Relaxed structures from a DFT study of Al(CH3)3 adsorbed on Al-terminated Al3Ta(110)

They can include metastable forms and reference structures, such as a clean host or a free molecule. Learned potentials proposed many of the starting structures, and made any amorphous part.

A slab (Al67C3H9Ta18), relaxed in rev-vdW-DF2 with the first 48 atoms held:
97
Lattice="10.8783 0 0 -2.7196 12.8247 0 0 0 25" pbc="T T F"
Al 1.36 2.138 6
Al 4.079 2.138 6
Al 6.799 2.138 6
Al 9.518 2.138 6
Al -1.36 6.412 6
Al 1.36 6.412 6
Al 4.079 6.412 6
Al 6.799 6.412 6
Al -1.36 10.687 6
Al 1.36 10.687 6
Al 4.079 10.687 6
Al 6.799 10.687 6
Al 0 0 7.36
Ta 2.72 0 7.36
Al 5.439 0 7.36
Ta 8.159 0 7.36
Ta 0 4.275 7.36
Al 2.72 4.275 7.36
Ta 5.439 4.275 7.36
Al 8.159 4.275 7.36
Al 0 8.55 7.36
Ta 2.72 8.55 7.36
Al 5.439 8.55 7.36
Ta 8.159 8.55 7.36
Al 1.36 2.138 8.72
Al 4.079 2.138 8.72
Al 6.799 2.138 8.72
Al 9.518 2.138 8.72
Al -1.36 6.412 8.72
Al 1.36 6.412 8.72
Al 4.079 6.412 8.72
Al 6.799 6.412 8.72
Al -1.36 10.687 8.72
Al 1.36 10.687 8.72
Al 4.079 10.687 8.72
Al 6.799 10.687 8.72
Ta 0 0 10.079
Al 2.72 0 10.079
Ta 5.439 0 10.079
Al 8.159 0 10.079
Al 0 4.275 10.079
Ta 2.72 4.275 10.079
Al 5.439 4.275 10.079
Ta 8.159 4.275 10.079
Ta 0 8.55 10.079
Al 2.72 8.55 10.079
Ta 5.439 8.55 10.079
Al 8.159 8.55 10.079
Al 1.361 2.132 11.385
Al 4.082 2.145 11.432
Al 6.797 2.145 11.43
Al 9.516 2.132 11.386
Al -1.36 6.414 11.415
Al 1.362 6.414 11.416
Al 4.078 6.409 11.401
Al 6.8 6.409 11.402
Al -1.36 10.68 11.411
Al 1.361 10.69 11.415
Al 4.077 10.691 11.418
Al 6.8 10.682 11.412
Ta 2.711 0.007 12.78
Ta 8.166 0.011 12.781
Ta 0.001 4.275 12.777
Ta 5.438 4.262 12.828
Ta 8.159 8.547 12.789
Ta 2.719 8.554 12.794
Al 5.44 0.05 13.046
Al 2.713 4.255 12.986
Al 8.166 4.255 12.984
Al 0 8.55 13.01
Al 5.439 8.559 13.02
Al 8.158 12.795 12.976
Al 1.324 2.116 13.988
Al 9.555 2.118 13.989
Al 4.068 6.414 14.018
Al 6.811 6.413 14.019
Al -1.358 10.693 14.049
Al -1.358 6.408 14.054
Al 1.356 6.409 14.055
Al 1.361 10.699 14.051
Al 4.08 10.701 14.054
Al 6.795 10.694 14.052
Al 4.01 2.116 14.16
Al 6.868 2.122 14.16
Al 5.434 3.747 15.649
H 3.622 1.284 16.326
H 7.258 1.317 16.35
C 3.857 2.362 16.35
C 7.034 2.398 16.351
H 2.91 2.905 16.504
H 7.989 2.936 16.474
H 4.513 5.741 17.022
H 6.284 5.756 17.045
C 5.404 5.093 17.099
H 4.434 2.467 17.285
H 6.48 2.534 17.296
H 5.394 4.638 18.105

A slab (Al67C3H9Ta18), relaxed in rev-vdW-DF2 with the first 48 atoms held:
97
Lattice="10.8783 0 0 -2.7196 12.8247 0 0 0 25" pbc="T T F"
Al 1.36 2.138 6
Al 4.079 2.138 6
Al 6.799 2.138 6
Al 9.518 2.138 6
Al -1.36 6.412 6
Al 1.36 6.412 6
Al 4.079 6.412 6
Al 6.799 6.412 6
Al -1.36 10.687 6
Al 1.36 10.687 6
Al 4.079 10.687 6
Al 6.799 10.687 6
Al 0 0 7.36
Ta 2.72 0 7.36
Al 5.439 0 7.36
Ta 8.159 0 7.36
Ta 0 4.275 7.36
Al 2.72 4.275 7.36
Ta 5.439 4.275 7.36
Al 8.159 4.275 7.36
Al 0 8.55 7.36
Ta 2.72 8.55 7.36
Al 5.439 8.55 7.36
Ta 8.159 8.55 7.36
Al 1.36 2.138 8.72
Al 4.079 2.138 8.72
Al 6.799 2.138 8.72
Al 9.518 2.138 8.72
Al -1.36 6.412 8.72
Al 1.36 6.412 8.72
Al 4.079 6.412 8.72
Al 6.799 6.412 8.72
Al -1.36 10.687 8.72
Al 1.36 10.687 8.72
Al 4.079 10.687 8.72
Al 6.799 10.687 8.72
Ta 0 0 10.079
Al 2.72 0 10.079
Ta 5.439 0 10.079
Al 8.159 0 10.079
Al 0 4.275 10.079
Ta 2.72 4.275 10.079
Al 5.439 4.275 10.079
Ta 8.159 4.275 10.079
Ta 0 8.55 10.079
Al 2.72 8.55 10.079
Ta 5.439 8.55 10.079
Al 8.159 8.55 10.079
Al 1.363 2.131 11.397
Al 6.794 2.142 11.381
Al 9.518 2.137 11.41
Al -1.355 6.416 11.411
Al 1.366 6.409 11.412
Al 4.081 6.407 11.399
Al 6.799 6.412 11.404
Al -1.362 10.685 11.412
Al 1.358 10.689 11.412
Al 4.077 10.687 11.415
Al 6.798 10.685 11.411
Al 4.081 2.136 11.484
Ta 2.701 0.001 12.768
Ta 8.154 0.003 12.786
Ta 0.012 4.273 12.781
Ta 5.453 4.268 12.82
Ta 2.721 8.549 12.795
Ta 8.159 8.553 12.789
Al 5.424 0.03 13.001
Al 2.732 4.221 13.024
Al 8.182 4.286 12.965
Al 0 8.554 13.01
Al 5.439 8.559 13.016
Al 8.147 12.812 12.989
Al 1.337 2.106 14.018
Al 6.843 2.149 13.984
Al 9.529 2.138 14.046
Al 1.355 6.405 14.039
Al 4.061 6.422 14.022
Al 6.828 6.429 14.02
Al -1.356 10.7 14.046
Al -1.347 6.409 14.053
Al 1.353 10.702 14.051
Al 4.074 10.693 14.054
Al 6.796 10.687 14.054
Al 4.054 2.048 14.334
Al 5.384 4.307 15.665
C 4.196 1.758 16.347
H 7.966 4.08 16.294
H 4.243 0.656 16.403
H 2.852 4.75 16.392
C 7.003 4.171 16.824
C 3.858 4.989 16.771
H 3.271 2.076 16.852
H 5.045 2.129 16.944
H 3.897 6.078 16.955
H 7.051 5.088 17.44
H 6.932 3.328 17.532
H 3.961 4.51 17.762

A slab (Al67C3H9Ta18), relaxed in rev-vdW-DF2 with the first 48 atoms held:
97
Lattice="10.8783 0 0 -2.7196 12.8247 0 0 0 25" pbc="T T F"
Al 1.36 2.138 6
Al 4.079 2.138 6
Al 6.799 2.138 6
Al 9.518 2.138 6
Al -1.36 6.412 6
Al 1.36 6.412 6
Al 4.079 6.412 6
Al 6.799 6.412 6
Al -1.36 10.687 6
Al 1.36 10.687 6
Al 4.079 10.687 6
Al 6.799 10.687 6
Al 0 0 7.36
Ta 2.72 0 7.36
Al 5.439 0 7.36
Ta 8.159 0 7.36
Ta 0 4.275 7.36
Al 2.72 4.275 7.36
Ta 5.439 4.275 7.36
Al 8.159 4.275 7.36
Al 0 8.55 7.36
Ta 2.72 8.55 7.36
Al 5.439 8.55 7.36
Ta 8.159 8.55 7.36
Al 1.36 2.138 8.72
Al 4.079 2.138 8.72
Al 6.799 2.138 8.72
Al 9.518 2.138 8.72
Al -1.36 6.412 8.72
Al 1.36 6.412 8.72
Al 4.079 6.412 8.72
Al 6.799 6.412 8.72
Al -1.36 10.687 8.72
Al 1.36 10.687 8.72
Al 4.079 10.687 8.72
Al 6.799 10.687 8.72
Ta 0 0 10.079
Al 2.72 0 10.079
Ta 5.439 0 10.079
Al 8.159 0 10.079
Al 0 4.275 10.079
Ta 2.72 4.275 10.079
Al 5.439 4.275 10.079
Ta 8.159 4.275 10.079
Ta 0 8.55 10.079
Al 2.72 8.55 10.079
Ta 5.439 8.55 10.079
Al 8.159 8.55 10.079
Al 1.359 2.136 11.407
Al 4.084 2.141 11.38
Al 9.515 2.132 11.396
Al 1.357 6.416 11.414
Al 4.079 6.412 11.403
Al 6.798 6.408 11.4
Al 9.514 6.411 11.41
Al -1.359 10.682 11.411
Al 1.36 10.687 11.413
Al 4.079 10.692 11.416
Al 6.801 10.685 11.413
Al 6.798 2.14 11.469
Ta 2.721 0.001 12.788
Ta 8.174 0.008 12.774
Ta -0.008 4.273 12.781
Ta 5.428 4.267 12.821
Ta 8.159 8.542 12.793
Ta 2.718 8.556 12.793
Al 5.453 0.029 13.011
Al 8.15 4.23 13.012
Al 2.699 4.285 12.97
Al 0.001 8.552 13.007
Al 5.438 8.557 13.023
Al -2.711 12.809 12.991
Al 1.349 2.138 14.04
Al 4.034 2.148 13.98
Al 9.547 2.111 14.012
Al -1.358 6.407 14.037
Al 4.058 6.419 14.021
Al 6.809 6.41 14.026
Al 1.351 6.411 14.054
Al -1.362 10.683 14.053
Al 1.364 10.694 14.052
Al 4.087 10.703 14.056
Al 6.794 10.696 14.052
Al 6.828 2.071 14.289
Al 5.581 4.131 15.709
H 6.701 0.828 16.389
C 6.775 1.93 16.35
H 3.066 4.381 16.435
H 8.004 4.93 16.462
H 7.755 2.21 16.766
H 3.599 2.735 16.806
C 3.928 3.789 16.788
C 6.965 5.092 16.792
H 6.809 6.183 16.875
H 6.005 2.281 17.058
H 4.119 4.074 17.838
H 6.886 4.698 17.822

A slab (Al67C3H9Ta18), relaxed in rev-vdW-DF2 with the first 48 atoms held:
97
Lattice="10.8783 0 0 -2.7196 12.8247 0 0 0 25" pbc="T T F"
Al 1.36 2.138 6
Al 4.079 2.138 6
Al 6.799 2.138 6
Al 9.518 2.138 6
Al -1.36 6.412 6
Al 1.36 6.412 6
Al 4.079 6.412 6
Al 6.799 6.412 6
Al -1.36 10.687 6
Al 1.36 10.687 6
Al 4.079 10.687 6
Al 6.799 10.687 6
Al 0 0 7.36
Ta 2.72 0 7.36
Al 5.439 0 7.36
Ta 8.159 0 7.36
Ta 0 4.275 7.36
Al 2.72 4.275 7.36
Ta 5.439 4.275 7.36
Al 8.159 4.275 7.36
Al 0 8.55 7.36
Ta 2.72 8.55 7.36
Al 5.439 8.55 7.36
Ta 8.159 8.55 7.36
Al 1.36 2.138 8.72
Al 4.079 2.138 8.72
Al 6.799 2.138 8.72
Al 9.518 2.138 8.72
Al -1.36 6.412 8.72
Al 1.36 6.412 8.72
Al 4.079 6.412 8.72
Al 6.799 6.412 8.72
Al -1.36 10.687 8.72
Al 1.36 10.687 8.72
Al 4.079 10.687 8.72
Al 6.799 10.687 8.72
Ta 0 0 10.079
Al 2.72 0 10.079
Ta 5.439 0 10.079
Al 8.159 0 10.079
Al 0 4.275 10.079
Ta 2.72 4.275 10.079
Al 5.439 4.275 10.079
Ta 8.159 4.275 10.079
Ta 0 8.55 10.079
Al 2.72 8.55 10.079
Ta 5.439 8.55 10.079
Al 8.159 8.55 10.079
Al 1.361 2.137 11.413
Al 4.079 2.142 11.416
Al 6.801 2.135 11.413
Al 9.52 2.132 11.411
Al -1.36 6.411 11.407
Al 1.365 6.416 11.38
Al 6.795 6.407 11.396
Al -1.363 10.691 11.414
Al 1.359 10.687 11.403
Al 4.078 10.683 11.4
Al 6.794 10.686 11.41
Al 4.078 6.414 11.47
Ta 2.718 0.007 12.793
Ta 0.002 4.276 12.788
Ta 5.455 4.282 12.774
Ta 2.709 8.542 12.822
Ta 8.151 8.548 12.781
Ta 5.44 12.817 12.793
Al 0.001 0.002 13.007
Al 5.438 0.008 13.023
Al 2.734 4.304 13.01
Al 8.168 4.259 12.991
Al 5.43 8.504 13.013
Al -0.02 8.56 12.97
Al 1.315 6.422 13.98
Al 6.828 6.386 14.012
Al 9.509 6.413 14.041
Al 1.338 10.694 14.021
Al 4.09 10.685 14.025
Al 6.801 10.682 14.037
Al 1.364 2.144 14.052
Al 6.795 2.146 14.051
Al 9.517 2.133 14.053
Al 4.087 2.153 14.056
Al -1.369 10.686 14.054
Al 4.109 6.343 14.291
Al 2.862 8.413 15.707
C 4.05 6.189 16.349
H 3.969 5.087 16.387
H 0.343 8.654 16.425
H 5.297 9.189 16.449
H 5.029 6.463 16.771
H 0.894 7.023 16.832
C 1.212 8.08 16.792
C 4.261 9.353 16.79
H 4.112 10.444 16.886
H 3.278 6.546 17.052
H 1.397 8.389 17.836
H 4.188 8.948 17.816

A slab (Al67C3H9Ta18), relaxed in rev-vdW-DF2 with the first 48 atoms held:
97
Lattice="10.8783 0 0 -2.7196 12.8247 0 0 0 25" pbc="T T F"
Al 1.36 2.138 6
Al 4.079 2.138 6
Al 6.799 2.138 6
Al 9.518 2.138 6
Al -1.36 6.412 6
Al 1.36 6.412 6
Al 4.079 6.412 6
Al 6.799 6.412 6
Al -1.36 10.687 6
Al 1.36 10.687 6
Al 4.079 10.687 6
Al 6.799 10.687 6
Al 0 0 7.36
Ta 2.72 0 7.36
Al 5.439 0 7.36
Ta 8.159 0 7.36
Ta 0 4.275 7.36
Al 2.72 4.275 7.36
Ta 5.439 4.275 7.36
Al 8.159 4.275 7.36
Al 0 8.55 7.36
Ta 2.72 8.55 7.36
Al 5.439 8.55 7.36
Ta 8.159 8.55 7.36
Al 1.36 2.138 8.72
Al 4.079 2.138 8.72
Al 6.799 2.138 8.72
Al 9.518 2.138 8.72
Al -1.36 6.412 8.72
Al 1.36 6.412 8.72
Al 4.079 6.412 8.72
Al 6.799 6.412 8.72
Al -1.36 10.687 8.72
Al 1.36 10.687 8.72
Al 4.079 10.687 8.72
Al 6.799 10.687 8.72
Ta 0 0 10.079
Al 2.72 0 10.079
Ta 5.439 0 10.079
Al 8.159 0 10.079
Al 0 4.275 10.079
Ta 2.72 4.275 10.079
Al 5.439 4.275 10.079
Ta 8.159 4.275 10.079
Ta 0 8.55 10.079
Al 2.72 8.55 10.079
Ta 5.439 8.55 10.079
Al 8.159 8.55 10.079
Al 1.356 2.14 11.377
Al 4.08 2.135 11.409
Al 6.804 2.132 11.393
Al -1.358 6.407 11.45
Al 1.358 6.408 11.384
Al 4.086 6.417 11.406
Al 6.808 6.415 11.396
Al -1.362 10.682 11.418
Al 1.357 10.685 11.411
Al 4.076 10.691 11.41
Al 6.797 10.692 11.415
Al 9.519 2.139 11.489
Ta 2.714 -0.001 12.787
Ta 8.138 0.007 12.769
Ta 0.03 4.272 12.805
Ta 5.454 4.274 12.779
Ta 8.15 8.541 12.792
Ta 2.718 8.559 12.782
Al 10.858 0.027 13.024
Al 2.756 4.276 12.957
Al 8.183 4.252 13.023
Al -0.013 8.541 13.035
Al 5.432 8.566 12.998
Al 2.707 12.813 12.989
Al 1.395 2.141 13.973
Al 4.087 2.135 14.048
Al 6.777 2.112 14.004
Al 1.415 6.449 13.97
Al 4.094 6.413 14.048
Al 6.771 6.422 14.003
Al 4.087 10.706 14.047
Al -1.371 10.685 14.056
Al 1.354 10.687 14.05
Al 6.795 10.694 14.053
Al 9.485 6.439 14.214
Al 9.49 2.068 14.348
Al -0.048 4.517 15.47
H 8.82 6.914 16.341
C 9.474 1.946 16.38
C 9.509 6.051 16.386
H 8.847 1.059 16.571
H 10.454 1.762 16.847
H 8.996 2.783 16.919
H 8.91 5.269 16.89
H 1.692 3.295 16.96
C 1.027 4.164 17.087
H -0.569 6.375 17.071
H 1.667 5.037 17.304
H 0.398 3.982 17.972
